Relaxed structures: Pca21 HfO2(110) on Fm-3m Cs2PbCl6(110)

2 cells of HfO2(110) on 1 of Cs2PbCl6(110), with [1-10] along [1-10]; the film is strained by +3.0% and +1.3% in the plane and −1.2% along its normal. The learned potential PET-MAD placed the film on the substrate, for up to three pairs of terminations. DFT then relaxed up to 6 Å on each side of the interface, with the rest of the substrate held and the rest of the film rigid, and the same atoms of each slab alone.

The interface (30 Cl, 10 Cs, 40 Hf, 80 O and 5 Pb atoms), relaxed in r2SCAN+rVV10:
165
Lattice="7.3373 0 0 0 10.3765 0 0 0 50.4" pbc="T T F"
Cl 5.481 -0.001 6.976
Cl 1.843 10.371 6.974
Cl 7.333 2.543 8.748
Cl 7.326 7.827 8.747
Pb 7.332 10.374 8.67
Cs 3.665 2.471 8.815
Cs 3.667 7.899 8.81
Cl 1.765 10.373 10.531
Cl 5.565 10.373 10.534
Cl 1.89 5.188 10.58
Cl 5.441 5.185 10.576
Cs 0 2.594 12.406
Cl 3.669 2.644 12.406
Pb 3.669 5.188 12.406
Cl 3.669 7.732 12.406
Cs 0 7.782 12.406
Cl 1.87 5.188 14.205
Cl 5.468 5.188 14.205
Cl 1.799 0 14.276
Cl 5.538 0 14.276
Pb 0 0 16.075
Cl 0 2.544 16.075
Cs 3.669 2.594 16.075
Cl 0 7.832 16.075
Cs 3.669 7.782 16.075
Cl 1.799 0 17.874
Cl 5.538 0 17.874
Cl 1.87 5.188 17.945
Cl 5.468 5.188 17.945
Cs 7.327 2.627 19.716
Cl 3.669 2.656 19.749
Cs 7.33 7.754 19.714
Pb 3.666 5.187 19.766
Cl 3.659 7.704 19.801
Cl 1.801 0.06 21.42
Cl 5.526 0.031 21.464
Cl 1.865 5.14 21.591
Cl 5.45 5.157 21.603
Pb 0.018 10.335 23.195
Cl 0.025 7.817 23.285
Cl 7.291 2.474 23.466
Cs 3.635 2.615 23.555
Cs 3.554 7.337 24.093
Cl 5.329 10.181 24.848
Cl 2.07 10.301 24.79
O 3.051 3.045 26.911
O 0.15 5.913 26.932
O 3.047 8.207 26.941
O 0.127 0.75 27.012
O 0.235 3.457 27.179
O 0.245 8.658 27.169
Hf 1.912 4.589 27.446
Hf 5.893 4.725 27.422
O 3.971 5.583 27.408
Hf 1.92 9.834 27.396
Hf 5.88 9.893 27.374
O 3.937 0.371 27.555
O 5.466 8.058 28.244
O 5.444 2.904 28.262
Hf 0.102 2.073 28.678
Hf 3.622 2.107 28.686
Hf 0.135 7.3 28.667
Hf 3.618 7.32 28.673
O 1.806 0.829 29.011
O 1.831 6.011 28.994
O 6.224 0.343 29.146
O 1.926 3.424 29.138
O 6.272 5.519 29.139
O 1.919 8.613 29.135
O 3.945 0.835 30.472
O 6.894 2.879 30.516
O 3.967 6.007 30.458
O 6.901 8.065 30.502
O 4.094 8.621 30.639
O 4.093 3.436 30.653
Hf 2.266 4.735 30.799
Hf 2.258 9.922 30.786
Hf 5.767 4.68 30.943
Hf 5.765 9.876 30.93
O 0.426 0.267 31.354
O 0.429 5.458 31.351
O 1.938 2.877 31.858
O 1.941 8.055 31.857
Hf 3.921 2.114 32.297
Hf 3.921 7.302 32.297
Hf 0.13 2.125 32.422
Hf 0.13 7.314 32.422
O 5.609 0.83 32.55
O 5.609 6.019 32.55
O 2.808 0.299 32.659
O 5.751 3.417 32.69
O 2.808 5.487 32.659
O 5.751 8.605 32.69
O 0.44 0.829 34.069
O 3.378 2.881 34.1
O 0.44 6.017 34.069
O 3.378 8.069 34.1
O 0.583 3.432 34.209
O 0.583 8.62 34.209
Hf 6.071 4.717 34.338
Hf 6.071 9.905 34.338
Hf 2.286 4.706 34.458
Hf 2.286 9.894 34.458
O 4.252 0.272 34.921
O 4.252 5.461 34.921
O 5.757 2.877 35.412
O 5.757 8.065 35.412
Hf 0.401 2.114 35.872
Hf 0.401 7.302 35.872
Hf 3.947 2.125 35.997
Hf 3.947 7.314 35.997
O 2.09 0.83 36.125
O 2.09 6.019 36.125
O 6.626 0.299 36.233
O 6.626 5.487 36.233
O 2.231 3.417 36.265
O 2.231 8.605 36.265
O 4.257 0.829 37.644
O 4.257 6.017 37.644
O 7.196 2.881 37.674
O 7.196 8.069 37.674
O 4.401 3.432 37.783
O 4.401 8.62 37.783
Hf 2.551 4.717 37.912
Hf 2.551 9.905 37.912
Hf 6.103 4.706 38.032
Hf 6.103 9.894 38.032
O 0.732 0.272 38.496
O 0.732 5.461 38.496
O 2.244 2.87 38.99
O 2.244 8.059 38.99
Hf 4.247 2.087 39.395
Hf 4.247 7.275 39.395
Hf 0.404 2.146 39.542
Hf 0.404 7.334 39.542
O 5.92 0.838 39.694
O 5.92 6.026 39.694
O 3.114 0.283 39.829
O 3.114 5.471 39.829
O 6.045 3.414 39.868
O 6.045 8.603 39.868
O 0.779 0.861 41.199
O 3.745 2.933 41.2
O 0.779 6.05 41.199
O 3.745 8.122 41.2
O 0.843 3.443 41.343
O 0.843 8.631 41.343
Hf 2.55 4.711 41.678
Hf 6.389 4.731 41.673
Hf 2.55 9.899 41.678
Hf 6.389 9.919 41.673
O 4.541 0.309 42.078
O 4.541 5.497 42.078
Hf 0.747 2.038 42.906
Hf 4.12 2.149 42.93
O 6.042 3.006 42.887
Hf 0.747 7.226 42.906
Hf 4.12 7.337 42.93
O 6.042 8.194 42.887
O 2.43 0.888 43.189
O 2.43 6.076 43.189
O 6.95 0.48 43.369
O 2.53 3.342 43.39
O 6.95 5.668 43.369
O 2.53 8.531 43.39

The strained slab of Pca21 HfO2(110) alone (40 Hf and 80 O atoms), relaxed in r2SCAN+rVV10:
120
Lattice="7.3373 0 0 0 10.3765 0 0 0 30.24" pbc="T T F"
O 0.109 0.733 6.902
O 3.046 3.061 6.923
O 0.108 5.921 6.902
O 3.046 8.249 6.923
O 0.229 3.465 7.114
O 0.229 8.654 7.115
O 3.952 0.397 7.428
Hf 1.906 4.611 7.388
Hf 5.863 4.721 7.357
O 3.952 5.585 7.428
Hf 1.906 9.8 7.388
Hf 5.864 9.909 7.357
O 5.452 2.89 8.214
O 5.452 8.078 8.214
Hf 0.103 2.098 8.615
Hf 3.608 2.124 8.623
Hf 0.103 7.286 8.615
Hf 3.607 7.312 8.623
O 1.806 0.833 8.951
O 1.806 6.021 8.951
O 6.248 0.316 9.089
O 1.885 3.436 9.098
O 6.248 5.504 9.089
O 1.885 8.624 9.098
O 3.949 0.817 10.421
O 3.949 6.005 10.42
O 6.879 2.861 10.463
O 6.879 8.049 10.463
O 4.075 3.427 10.599
O 4.075 8.616 10.599
Hf 2.249 4.733 10.748
Hf 2.249 9.921 10.748
Hf 5.75 4.675 10.891
Hf 5.75 9.863 10.891
O 0.412 0.259 11.306
O 0.412 5.447 11.306
O 1.925 2.865 11.811
O 1.925 8.053 11.811
Hf 3.906 2.107 12.251
Hf 3.906 7.295 12.251
Hf 0.115 2.118 12.376
Hf 0.115 7.306 12.376
O 5.595 0.823 12.504
O 5.595 6.011 12.504
O 2.793 0.291 12.613
O 5.736 3.41 12.644
O 2.793 5.48 12.613
O 5.736 8.598 12.644
O 0.425 0.822 14.023
O 0.425 6.01 14.023
O 3.364 2.874 14.054
O 3.364 8.062 14.054
O 0.568 3.425 14.163
O 0.568 8.613 14.163
Hf 6.056 4.71 14.292
Hf 6.056 9.898 14.292
Hf 2.271 4.699 14.412
Hf 2.271 9.887 14.412
O 4.237 0.265 14.875
O 4.237 5.454 14.875
O 5.742 2.869 15.366
O 5.742 8.057 15.366
Hf 0.387 2.107 15.826
Hf 0.387 7.295 15.826
Hf 3.933 2.118 15.95
Hf 3.933 7.306 15.95
O 2.075 0.823 16.079
O 2.075 6.011 16.079
O 6.611 0.291 16.187
O 2.216 3.41 16.219
O 6.611 5.48 16.187
O 2.216 8.598 16.219
O 4.243 0.822 17.597
O 7.181 2.874 17.628
O 4.243 6.01 17.597
O 7.181 8.062 17.628
O 4.386 3.425 17.737
O 4.386 8.613 17.737
Hf 2.536 4.71 17.866
Hf 2.536 9.898 17.866
Hf 6.089 4.699 17.986
Hf 6.089 9.887 17.986
O 0.717 0.265 18.45
O 0.717 5.454 18.45
O 2.229 2.863 18.944
O 2.229 8.051 18.944
Hf 4.233 2.08 19.349
Hf 4.233 7.268 19.349
Hf 0.389 2.139 19.496
Hf 0.389 7.327 19.496
O 5.905 0.831 19.648
O 5.905 6.019 19.648
O 3.099 0.276 19.783
O 6.03 3.407 19.822
O 3.099 5.464 19.783
O 6.03 8.596 19.822
O 0.765 0.854 21.153
O 3.73 2.926 21.154
O 0.765 6.042 21.153
O 3.73 8.114 21.154
O 0.829 3.436 21.297
O 0.829 8.624 21.297
Hf 2.535 4.704 21.632
Hf 6.374 4.723 21.627
Hf 2.535 9.892 21.632
Hf 6.374 9.912 21.627
O 4.526 0.302 22.031
O 4.526 5.49 22.031
O 6.027 2.998 22.84
O 6.027 8.187 22.84
Hf 0.733 2.031 22.86
Hf 4.106 2.142 22.884
Hf 0.733 7.219 22.86
Hf 4.106 7.33 22.884
O 2.415 0.881 23.143
O 2.415 6.069 23.143
O 6.935 0.473 23.323
O 2.515 3.335 23.344
O 6.935 5.661 23.323
O 2.515 8.524 23.344

The interface (30 Cl, 10 Cs, 40 Hf, 80 O and 5 Pb atoms), relaxed in r2SCAN+rVV10:
165
Lattice="7.3373 0 0 0 10.3765 0 0 0 50.4" pbc="T T F"
Cl 5.481 -0.001 6.502
Cl 1.843 10.371 6.5
Pb 7.332 10.374 8.196
Cs 3.665 2.471 8.341
Cl 7.333 2.543 8.274
Cl 7.326 7.827 8.273
Cs 3.667 7.899 8.336
Cl 1.89 5.188 10.106
Cl 5.441 5.185 10.102
Cl 1.765 10.373 10.057
Cl 5.565 10.373 10.061
Cs 0 2.594 11.932
Cl 3.669 2.644 11.932
Pb 3.669 5.188 11.932
Cl 3.669 7.732 11.932
Cs 0 7.782 11.932
Cl 1.87 5.188 13.732
Cl 5.468 5.188 13.732
Cl 1.799 0 13.802
Cl 5.538 0 13.802
Pb 0 0 15.601
Cl 0 2.544 15.601
Cs 3.669 2.594 15.601
Cl 0 7.832 15.601
Cs 3.669 7.782 15.601
Cl 1.799 0 17.4
Cl 5.538 0 17.4
Cl 1.87 5.188 17.471
Cl 5.468 5.188 17.471
Pb 3.671 5.173 19.238
Cl 3.685 7.719 19.185
Cs 0.001 2.466 19.328
Cl 3.655 2.648 19.273
Cs 0.019 7.962 19.354
Cl 5.504 5.158 21.043
Cl 1.855 5.22 21.062
Cl 1.884 0.011 21.374
Cl 5.655 0.135 21.394
Cs 3.817 7.788 22.568
Cs 3.582 2.644 22.862
Pb 0.148 0.265 23.512
Cl 6.458 2.955 24.454
Cl 1.195 8.011 24.562
Cl 5.236 9.575 24.863
Cl 2.178 0.951 25.412
O 3.604 3.493 26.254
O 3.712 7.643 26.433
Hf 5.443 2.81 26.838
Hf 5.763 8.3 26.928
Hf 1.811 3.019 27.042
O 0.395 4.421 27.045
O 4.5 6.594 27.112
Hf 1.651 8.19 27.075
O 4.636 1.101 27.247
O 7.331 7.042 27.225
O 0.098 9.535 27.154
O 7.32 1.899 27.338
O 5.151 3.827 28.55
O 2.183 6.814 28.499
O 2.229 1.68 28.569
O 5.058 8.97 28.594
O 2.305 9.454 28.635
Hf 0.401 0.497 28.74
Hf 0.418 5.526 28.719
O 2.343 4.261 28.759
Hf 3.99 0.434 28.983
Hf 3.987 5.583 28.994
O 5.927 6.32 29.38
O 5.948 1.108 29.539
O 0.145 3.72 29.896
O 0.13 8.881 29.877
Hf 2.11 2.974 30.407
Hf 2.067 8.171 30.385
Hf 5.687 3.006 30.495
Hf 5.669 8.195 30.504
O 3.793 6.907 30.621
O 1.027 1.159 30.715
O 3.808 1.746 30.663
O 1.018 6.354 30.712
O 3.99 4.325 30.754
O 3.948 9.489 30.767
O 5.994 1.729 32.141
O 5.994 6.917 32.141
O 1.595 3.781 32.172
O 1.595 8.969 32.172
O 6.137 4.332 32.281
O 6.137 9.52 32.281
Hf 4.288 0.429 32.41
Hf 4.288 5.617 32.41
Hf 0.503 0.417 32.53
Hf 0.503 5.606 32.53
O 2.469 1.172 32.994
O 2.469 6.361 32.994
O 3.974 3.776 33.484
O 3.974 8.965 33.484
Hf 5.956 3.014 33.944
Hf 5.956 8.202 33.944
Hf 2.165 3.025 34.069
Hf 2.165 8.214 34.069
O 0.307 1.73 34.197
O 0.307 6.918 34.197
O 4.843 1.199 34.306
O 0.448 4.317 34.337
O 4.843 6.387 34.306
O 0.448 9.505 34.337
O 2.474 1.729 35.716
O 5.413 3.781 35.747
O 2.474 6.917 35.716
O 5.413 8.969 35.747
O 2.618 4.332 35.856
O 2.618 9.52 35.856
Hf 0.768 0.429 35.985
Hf 0.768 5.617 35.985
Hf 4.321 0.417 36.105
Hf 4.321 5.606 36.105
O 6.286 1.172 36.568
O 6.286 6.361 36.568
O 0.454 3.776 37.059
O 0.454 8.965 37.059
Hf 2.436 3.014 37.519
Hf 2.436 8.202 37.519
Hf 5.982 3.025 37.644
Hf 5.982 8.214 37.644
O 4.124 1.73 37.772
O 4.124 6.918 37.772
O 1.323 1.199 37.88
O 4.266 4.317 37.912
O 1.323 6.387 37.88
O 4.266 9.505 37.912
O 6.253 1.707 39.281
O 1.935 3.797 39.337
O 6.253 6.895 39.281
O 1.935 8.985 39.337
O 6.461 4.308 39.416
O 6.461 9.496 39.416
Hf 0.848 0.365 39.643
Hf 4.562 0.405 39.557
Hf 0.848 5.553 39.643
Hf 4.562 5.594 39.557
O 2.805 1.17 40.222
O 2.805 6.359 40.222
O 4.306 3.76 40.688
O 4.306 8.949 40.688
Hf 6.281 2.961 41.055
Hf 6.281 8.149 41.055
O 0.607 1.694 41.29
O 0.607 6.882 41.29
Hf 2.499 3.076 41.401
Hf 2.499 8.265 41.401
O 5.242 1.067 41.479
O 0.749 4.285 41.532
O 5.242 6.255 41.479
O 0.749 9.473 41.532
O 5.743 3.481 42.891
O 5.743 8.669 42.891
Hf 1.176 0.558 42.961
O 2.961 4.644 43
Hf 1.176 5.746 42.961
O 2.961 9.832 43
Hf 4.984 0.025 43.109
O 2.441 2.048 43.098
Hf 4.984 5.214 43.109
O 2.441 7.236 43.098
O 6.758 0.623 43.911
O 6.758 5.811 43.911

The strained slab of Pca21 HfO2(110) alone (40 Hf and 80 O atoms), relaxed in r2SCAN+rVV10:
120
Lattice="7.3373 0 0 0 10.3765 0 0 0 32" pbc="T T F"
O 3.537 3.204 7.129
O 3.537 8.393 7.129
Hf 5.326 2.631 7.909
O 0.479 4.584 7.948
Hf 5.326 7.819 7.909
O 0.479 9.772 7.948
O 0.007 2.001 8.075
Hf 1.785 3.125 8.079
O 0.007 7.189 8.075
Hf 1.785 8.313 8.079
O 4.596 0.891 8.155
O 4.596 6.079 8.155
O 2.224 1.667 9.499
O 2.224 6.855 9.499
Hf 0.452 0.463 9.63
O 5.048 3.629 9.554
Hf 0.452 5.651 9.63
O 5.048 8.818 9.554
O 2.351 4.27 9.737
O 2.351 9.458 9.737
Hf 4.016 0.354 9.974
Hf 4.016 5.543 9.974
O 5.989 1.117 10.383
O 5.989 6.305 10.383
O 0.16 3.721 10.801
O 0.16 8.91 10.801
Hf 2.124 2.941 11.384
Hf 2.125 8.13 11.384
Hf 5.739 2.975 11.471
Hf 5.739 8.163 11.471
O 3.837 1.693 11.621
O 3.837 6.882 11.621
O 1.041 1.168 11.691
O 1.041 6.356 11.691
O 4.04 4.276 11.75
O 4.04 9.464 11.75
O 6.033 1.708 13.117
O 1.635 3.76 13.148
O 6.033 6.896 13.117
O 1.635 8.948 13.148
O 6.176 4.31 13.257
O 6.176 9.499 13.257
Hf 4.327 0.407 13.386
Hf 4.327 5.595 13.386
Hf 0.542 0.396 13.506
Hf 0.542 5.584 13.506
O 2.508 1.151 13.969
O 2.508 6.339 13.969
O 4.013 3.755 14.46
O 4.013 8.943 14.46
Hf 5.995 2.993 14.92
Hf 5.995 8.181 14.92
Hf 2.204 3.004 15.045
Hf 2.204 8.192 15.045
O 0.346 1.709 15.173
O 0.346 6.897 15.173
O 4.882 1.177 15.281
O 0.487 4.295 15.313
O 4.882 6.365 15.281
O 0.487 9.484 15.313
O 2.514 1.708 16.692
O 5.452 3.76 16.722
O 2.514 6.896 16.692
O 5.452 8.948 16.722
O 2.657 4.31 16.831
O 2.657 9.499 16.831
Hf 0.807 0.407 16.96
Hf 0.807 5.595 16.96
Hf 4.36 0.396 17.081
Hf 4.36 5.584 17.081
O 6.325 1.151 17.544
O 6.325 6.339 17.544
O 0.493 3.755 18.035
O 0.493 8.943 18.035
Hf 2.475 2.993 18.494
Hf 2.475 8.181 18.494
Hf 6.021 3.004 18.619
Hf 6.021 8.192 18.619
O 4.163 1.709 18.747
O 4.163 6.897 18.747
O 1.362 1.177 18.856
O 4.305 4.295 18.887
O 1.362 6.365 18.856
O 4.305 9.484 18.887
O 6.292 1.685 20.257
O 1.974 3.775 20.312
O 6.292 6.874 20.257
O 1.974 8.964 20.312
O 6.5 4.286 20.391
O 6.5 9.475 20.391
Hf 4.601 0.384 20.533
Hf 4.601 5.572 20.533
Hf 0.887 0.344 20.618
Hf 0.887 5.532 20.618
O 2.844 1.149 21.198
O 2.844 6.337 21.198
O 4.345 3.739 21.663
O 4.345 8.927 21.663
Hf 6.32 2.939 22.03
Hf 6.32 8.128 22.03
O 0.646 1.672 22.265
O 0.646 6.861 22.265
Hf 2.538 3.055 22.377
Hf 2.538 8.243 22.377
O 5.281 1.046 22.455
O 0.788 4.263 22.508
O 5.281 6.234 22.455
O 0.788 9.452 22.508
Hf 1.215 0.536 23.937
O 5.782 3.459 23.867
Hf 1.215 5.725 23.937
O 5.782 8.648 23.867
O 3 4.622 23.975
O 3 9.811 23.975
Hf 5.024 0.004 24.085
O 2.48 2.027 24.074
Hf 5.024 5.192 24.085
O 2.48 7.215 24.074
O 6.797 0.602 24.887
O 6.797 5.79 24.887
